Relaxed structures from a DFT study of CH2CHC(C)O adsorbed on Mo(321)

They can include metastable forms and reference structures, such as a clean host or a free molecule. Learned potentials proposed many of the starting structures, and made any amorphous part.

A slab (C4H3Mo66O), relaxed in rev-vdW-DF2 with the first 30 atoms held:
74
Lattice="9.9571 0 0 -1.9914 11.1768 0 0 0 25" pbc="T T F"
Mo 0 0 6
Mo 7.966 1.863 6
Mo 5.974 3.726 6
Mo 3.983 5.588 6
Mo 1.991 7.451 6
Mo 0 9.314 6
Mo 2.987 0.532 6.841
Mo 0.996 2.395 6.841
Mo 8.961 4.258 6.841
Mo 6.97 6.121 6.841
Mo 4.978 7.983 6.841
Mo 2.987 9.846 6.841
Mo 5.974 1.065 7.683
Mo 3.983 2.927 7.683
Mo 1.991 4.79 7.683
Mo 0 6.653 7.683
Mo 7.966 8.516 7.683
Mo 5.974 10.379 7.683
Mo 8.961 1.597 8.525
Mo 6.97 3.46 8.525
Mo 4.978 5.322 8.525
Mo 2.987 7.185 8.525
Mo 0.996 9.048 8.525
Mo -0.996 10.911 8.525
Mo 3.983 0.266 9.366
Mo 1.991 2.129 9.366
Mo 0 3.992 9.366
Mo 7.966 5.854 9.366
Mo 5.974 7.717 9.366
Mo 3.983 9.58 9.366
Mo 6.988 0.79 10.213
Mo 5.006 2.643 10.201
Mo 2.999 4.526 10.227
Mo 1.002 6.381 10.192
Mo -0.985 8.246 10.22
Mo 6.99 10.111 10.211
Mo 0.039 1.312 11.073
Mo 8.01 3.173 11.065
Mo 6.013 5.048 11.064
Mo 4.02 6.91 11.089
Mo 2.008 8.758 11.059
Mo 0.042 10.619 11.062
Mo 3.022 1.821 11.905
Mo 1.025 3.723 11.926
Mo -0.982 5.59 11.863
Mo 7.013 7.462 11.906
Mo 5.011 9.286 11.92
Mo 3.017 11.14 11.921
Mo 4.054 4.164 12.74
Mo 1.998 6.134 12.744
Mo 7.999 0.514 12.755
Mo 6.032 2.371 12.77
Mo 0.003 7.979 12.756
Mo 7.988 9.876 12.787
Mo 0.968 1.083 13.497
Mo 8.976 2.974 13.492
Mo 7.001 4.809 13.471
Mo 0.958 10.393 13.509
Mo 4.957 6.591 13.57
Mo 2.931 8.58 13.641
Mo 3.927 1.57 14.246
Mo 7.956 7.168 14.213
Mo 5.917 9.076 14.223
Mo 3.953 10.978 14.235
Mo 2.044 3.477 14.27
Mo -0.088 5.367 14.315
C 3.334 5.35 14.318
C 2.4 6.003 15.174
C 4.073 7.748 15.496
H 4.761 6.849 15.624
C 2.669 7.356 15.63
O 1.411 5.2 15.731
H 4.434 8.522 16.201
H 1.997 7.82 16.355

A slab (C4H3Mo66O), relaxed in rev-vdW-DF2 with the first 30 atoms held:
74
Lattice="9.9571 0 0 -1.9914 11.1768 0 0 0 25" pbc="T T F"
Mo 0 0 6
Mo 7.966 1.863 6
Mo 5.974 3.726 6
Mo 3.983 5.588 6
Mo 1.991 7.451 6
Mo 0 9.314 6
Mo 2.987 0.532 6.841
Mo 0.996 2.395 6.841
Mo 8.961 4.258 6.841
Mo 6.97 6.121 6.841
Mo 4.978 7.983 6.841
Mo 2.987 9.846 6.841
Mo 5.974 1.065 7.683
Mo 3.983 2.927 7.683
Mo 1.991 4.79 7.683
Mo 0 6.653 7.683
Mo 7.966 8.516 7.683
Mo 5.974 10.379 7.683
Mo 8.961 1.597 8.525
Mo 6.97 3.46 8.525
Mo 4.978 5.322 8.525
Mo 2.987 7.185 8.525
Mo 0.996 9.048 8.525
Mo -0.996 10.911 8.525
Mo 3.983 0.266 9.366
Mo 1.991 2.129 9.366
Mo 0 3.992 9.366
Mo 7.966 5.854 9.366
Mo 5.974 7.717 9.366
Mo 3.983 9.58 9.366
Mo 6.976 0.804 10.174
Mo 4.995 2.665 10.215
Mo 3.007 4.53 10.218
Mo 1.021 6.381 10.222
Mo -0.975 8.24 10.217
Mo 6.98 10.105 10.219
Mo 0.039 1.291 11.072
Mo 8.006 3.164 11.07
Mo 6.016 5.04 11.068
Mo 4.024 6.901 11.074
Mo 2.03 8.759 11.071
Mo 0.04 10.629 11.078
Mo 4.993 0.014 11.858
Mo 3.033 1.867 11.884
Mo 1.032 3.673 11.922
Mo -0.954 5.56 11.909
Mo 7.012 7.426 11.905
Mo 4.956 9.333 11.884
Mo 7.934 0.506 12.718
Mo 5.996 2.38 12.74
Mo 3.995 4.265 12.778
Mo 2.011 6.106 12.767
Mo 0.031 7.964 12.785
Mo 8.014 9.801 12.777
Mo 8.914 2.971 13.506
Mo 6.946 4.824 13.489
Mo 4.963 6.663 13.486
Mo 3.028 8.581 13.482
Mo 1.037 10.403 13.478
Mo 0.892 1.02 13.578
Mo 3.965 1.559 14.202
Mo 1.936 3.41 14.225
Mo -0.009 5.284 14.23
Mo 7.969 7.17 14.275
Mo 6.096 9.028 14.294
Mo 3.972 11.091 14.41
C 9.168 0.003 14.455
C 6.365 10.862 15.637
O 7.218 0.408 15.873
H -1.405 9.007 15.96
C 7.519 8.643 16.114
C 6.512 9.665 16.393
H 7.462 7.806 16.827
H 5.757 9.48 17.161

A slab (C4H3Mo66O), relaxed in rev-vdW-DF2 with the first 30 atoms held:
74
Lattice="9.9571 0 0 -1.9914 11.1768 0 0 0 25" pbc="T T F"
Mo 0 0 6
Mo 7.966 1.863 6
Mo 5.974 3.726 6
Mo 3.983 5.588 6
Mo 1.991 7.451 6
Mo 0 9.314 6
Mo 2.987 0.532 6.841
Mo 0.996 2.395 6.841
Mo 8.961 4.258 6.841
Mo 6.97 6.121 6.841
Mo 4.978 7.983 6.841
Mo 2.987 9.846 6.841
Mo 5.974 1.065 7.683
Mo 3.983 2.927 7.683
Mo 1.991 4.79 7.683
Mo 0 6.653 7.683
Mo 7.966 8.516 7.683
Mo 5.974 10.379 7.683
Mo 8.961 1.597 8.525
Mo 6.97 3.46 8.525
Mo 4.978 5.322 8.525
Mo 2.987 7.185 8.525
Mo 0.996 9.048 8.525
Mo -0.996 10.911 8.525
Mo 3.983 0.266 9.366
Mo 1.991 2.129 9.366
Mo 0 3.992 9.366
Mo 7.966 5.854 9.366
Mo 5.974 7.717 9.366
Mo 3.983 9.58 9.366
Mo 6.981 0.795 10.221
Mo 4.998 2.659 10.211
Mo 3.005 4.515 10.213
Mo 1.023 6.368 10.201
Mo -0.984 8.251 10.227
Mo 6.976 10.106 10.192
Mo 0.016 1.306 11.059
Mo 8.007 3.168 11.062
Mo 6.013 5.038 11.073
Mo 4.027 6.898 11.065
Mo 2.03 8.773 11.065
Mo 0.037 10.635 11.089
Mo 5.021 0.011 11.907
Mo 3.019 1.835 11.92
Mo 1.025 3.689 11.921
Mo -0.961 5.546 11.905
Mo 6.999 7.448 11.926
Mo 4.992 9.316 11.863
Mo 0.07 7.889 12.74
Mo 7.971 9.859 12.745
Mo 7.968 0.528 12.756
Mo 5.996 2.425 12.787
Mo 4.016 4.239 12.755
Mo 2.049 6.096 12.77
Mo 8.923 2.942 13.51
Mo 6.942 4.809 13.497
Mo 4.993 6.699 13.492
Mo 3.017 8.535 13.471
Mo 0.939 1.129 13.64
Mo 0.973 10.316 13.572
Mo 3.924 1.625 14.223
Mo 1.961 3.527 14.235
Mo -0.056 5.295 14.246
Mo 3.973 10.893 14.213
Mo 8.018 7.2 14.27
C -0.65 9.075 14.318
Mo 5.886 9.092 14.316
C -1.586 9.725 15.174
C 2.075 0.297 15.499
H 0.776 10.577 15.627
C -1.32 11.078 15.631
O 7.384 8.919 15.732
H 2.431 1.071 16.205
H -0.001 0.365 16.356

A slab (C4H3Mo66O), relaxed in rev-vdW-DF2 with the first 30 atoms held:
74
Lattice="9.9571 0 0 -1.9914 11.1768 0 0 0 25" pbc="T T F"
Mo 0 0 6
Mo 7.966 1.863 6
Mo 5.974 3.726 6
Mo 3.983 5.588 6
Mo 1.991 7.451 6
Mo 0 9.314 6
Mo 2.987 0.532 6.841
Mo 0.996 2.395 6.841
Mo 8.961 4.258 6.841
Mo 6.97 6.121 6.841
Mo 4.978 7.983 6.841
Mo 2.987 9.846 6.841
Mo 5.974 1.065 7.683
Mo 3.983 2.927 7.683
Mo 1.991 4.79 7.683
Mo 0 6.653 7.683
Mo 7.966 8.516 7.683
Mo 5.974 10.379 7.683
Mo 8.961 1.597 8.525
Mo 6.97 3.46 8.525
Mo 4.978 5.322 8.525
Mo 2.987 7.185 8.525
Mo 0.996 9.048 8.525
Mo -0.996 10.911 8.525
Mo 3.983 0.266 9.366
Mo 1.991 2.129 9.366
Mo 0 3.992 9.366
Mo 7.966 5.854 9.366
Mo 5.974 7.717 9.366
Mo 3.983 9.58 9.366
Mo 6.991 0.794 10.214
Mo 5.003 2.659 10.21
Mo 2.999 4.516 10.212
Mo 1.007 6.375 10.193
Mo -0.984 8.246 10.225
Mo 6.995 10.116 10.214
Mo 0.043 1.307 11.072
Mo 8.011 3.175 11.08
Mo 6.008 5.047 11.088
Mo 4.024 6.891 11.077
Mo 2.029 8.754 11.057
Mo 0.037 10.621 11.058
Mo 3.028 1.824 11.882
Mo 1.008 3.706 11.926
Mo -0.984 5.593 11.891
Mo 6.998 7.454 11.867
Mo 5.022 9.271 11.918
Mo 3.037 11.165 11.898
Mo 2.004 6.13 12.704
Mo 0.007 7.965 12.722
Mo 7.999 0.521 12.76
Mo 6 2.387 12.775
Mo 4.003 4.188 12.763
Mo 7.978 9.824 12.785
Mo 0.979 1.078 13.492
Mo 8.934 2.942 13.475
Mo 6.976 4.826 13.493
Mo 2.99 8.577 13.524
Mo 0.983 10.399 13.463
Mo 4.883 6.626 13.626
Mo 3.971 1.557 14.227
Mo 2.058 3.417 14.24
Mo 5.968 9.008 14.222
Mo 3.989 10.924 14.221
Mo -0.01 5.458 14.341
Mo 7.928 7.138 14.284
C 3.035 6.645 14.572
C 1.926 6.165 15.388
H 0.948 8.071 15.571
O 1.702 4.831 15.717
C 0.85 7.009 15.82
C -0.422 6.536 16.313
H -1.111 7.34 16.632
H -0.482 5.665 16.974

A slab (C4H3Mo66O), relaxed in rev-vdW-DF2 with the first 30 atoms held:
74
Lattice="9.9571 0 0 -1.9914 11.1768 0 0 0 25" pbc="T T F"
Mo 0 0 6
Mo 7.966 1.863 6
Mo 5.974 3.726 6
Mo 3.983 5.588 6
Mo 1.991 7.451 6
Mo 0 9.314 6
Mo 2.987 0.532 6.841
Mo 0.996 2.395 6.841
Mo 8.961 4.258 6.841
Mo 6.97 6.121 6.841
Mo 4.978 7.983 6.841
Mo 2.987 9.846 6.841
Mo 5.974 1.065 7.683
Mo 3.983 2.927 7.683
Mo 1.991 4.79 7.683
Mo 0 6.653 7.683
Mo 7.966 8.516 7.683
Mo 5.974 10.379 7.683
Mo 8.961 1.597 8.525
Mo 6.97 3.46 8.525
Mo 4.978 5.322 8.525
Mo 2.987 7.185 8.525
Mo 0.996 9.048 8.525
Mo -0.996 10.911 8.525
Mo 3.983 0.266 9.366
Mo 1.991 2.129 9.366
Mo 0 3.992 9.366
Mo 7.966 5.854 9.366
Mo 5.974 7.717 9.366
Mo 3.983 9.58 9.366
Mo 6.982 0.793 10.219
Mo 5.005 2.659 10.215
Mo 3.011 4.521 10.207
Mo 1.014 6.375 10.208
Mo -0.987 8.252 10.229
Mo 6.963 10.117 10.18
Mo 0.023 1.299 11.071
Mo 8.012 3.162 11.084
Mo 6.023 5.03 11.076
Mo 4.024 6.893 11.058
Mo 2.02 8.768 11.061
Mo 0.031 10.64 11.081
Mo 5.028 -0.001 11.887
Mo 3.046 1.844 11.893
Mo 1.029 3.692 11.916
Mo -0.962 5.559 11.911
Mo 6.997 7.438 11.92
Mo 4.993 9.311 11.86
Mo 7.957 9.808 12.724
Mo 7.982 0.516 12.813
Mo 6.006 2.402 12.783
Mo 4.016 4.234 12.751
Mo 2.034 6.093 12.765
Mo 0.062 7.908 12.786
Mo 6.952 4.795 13.503
Mo 4.981 6.689 13.483
Mo 2.987 8.529 13.462
Mo 0.938 10.354 13.535
Mo 0.952 1.134 13.63
Mo 8.969 2.991 13.555
Mo 3.937 1.581 14.21
Mo 2.006 3.446 14.225
Mo -0.034 5.307 14.247
Mo 3.891 10.828 14.217
Mo 8.034 7.226 14.291
Mo 5.847 9.008 14.315
C -0.65 9.209 14.359
H 8.145 0.373 14.887
C 9.118 0.989 15.033
C -1.743 9.826 15.047
C 0.279 0.09 15.439
O 7.346 8.883 15.696
H 8.865 1.792 15.754
H 0.787 0.33 16.382
